Relaxed structures: Pm-3m ScAl3(100) on I41/amd YSi2(001)

1 cell of ScAl3(100) on 1 of YSi2(001), with [001] along [010]; the film is strained by −3.1% and −3.1% in the plane and +2.0% along its normal. The learned potential PET-MAD placed the film on the substrate, for up to three pairs of terminations. DFT then relaxed up to 6 Å on each side of the interface, with the rest of the substrate held and the rest of the film rigid, and the same atoms of each slab alone.

The interface (9 Al, 3 Sc, 8 Si and 4 Y atoms), relaxed in r2SCAN+rVV10:
24
Lattice="3.9527 0 0 0 3.9527 0 0 0 38.4" pbc="T T F"
Si 1.979 3.947 6.61
Y 0.004 1.974 7.706
Si 1.98 3.949 8.897
Si 1.98 1.973 10.147
Y 0 3.951 11.338
Si 1.976 1.976 12.455
Si 0 1.976 13.707
Y 1.972 0.003 14.922
Si 3.947 1.982 16.114
Si 3.945 0.006 17.381
Y 1.969 1.984 18.503
Si 3.945 0.009 19.718
Al 1.969 0.01 21.366
Sc 3.945 1.986 21.533
Al 1.969 1.987 23.542
Al 3.945 0.01 23.579
Al 1.968 0.011 25.613
Sc 3.945 1.987 25.615
Al 3.944 0.011 27.711
Al 1.97 1.988 27.71
Al 1.968 0.012 29.832
Sc 3.944 1.988 29.766
Al 3.944 0.011 31.929
Al 1.967 1.99 31.93

The strained slab of Pm-3m ScAl3(100) alone (9 Al and 3 Sc atoms), relaxed in r2SCAN+rVV10:
12
Lattice="3.9527 0 0 0 3.9527 0 0 0 24" pbc="T T F"
Sc 3.944 1.993 6.692
Al 1.968 0.017 6.835
Al 3.944 0.017 8.812
Al 1.968 1.993 8.812
Al 1.968 0.016 10.913
Sc 3.944 1.993 10.908
Al 3.943 0.016 13.005
Al 1.969 1.993 13.004
Al 1.967 0.017 15.126
Sc 3.943 1.993 15.059
Al 3.944 0.017 17.223
Al 1.967 1.995 17.223

The interface (9 Al, 3 Sc, 8 Si and 4 Y atoms), relaxed in r2SCAN+rVV10:
24
Lattice="3.9527 0 0 0 3.9527 0 0 0 38.4" pbc="T T F"
Si 1.979 3.947 6.676
Y 0.004 1.974 7.771
Si 1.98 3.949 8.963
Si 1.98 1.973 10.212
Y 0 3.951 11.404
Si 1.976 1.976 12.521
Si 0 1.976 13.773
Y 1.976 3.951 15.04
Si 3.952 1.971 16.169
Si 3.952 3.947 17.413
Y 1.976 1.968 18.58
Si 0 3.942 19.765
Al 0.001 1.965 21.433
Al 1.977 3.941 21.416
Sc 1.977 1.964 23.516
Al 0.001 3.94 23.539
Al 0.001 1.964 25.605
Al 1.977 3.94 25.607
Sc 1.977 1.964 27.685
Al 0.001 3.94 27.674
Al 0.001 1.968 29.779
Al 1.976 3.942 29.78
Sc 1.976 1.966 31.837
Al 3.952 3.943 31.828

The strained slab of Pm-3m ScAl3(100) alone (9 Al and 3 Sc atoms), relaxed in r2SCAN+rVV10:
12
Lattice="3.9527 0 0 0 3.9527 0 0 0 24" pbc="T T F"
Al 0.004 1.959 6.736
Al 1.98 3.936 6.736
Al 0.004 3.936 8.801
Sc 1.98 1.96 8.882
Al 0.004 1.96 10.975
Al 1.98 3.936 10.975
Sc 1.98 1.96 13.072
Al 0.004 3.936 13.061
Al 0.004 1.964 15.166
Al 1.978 3.938 15.167
Sc 1.978 1.961 17.224
Al 0.002 3.939 17.215
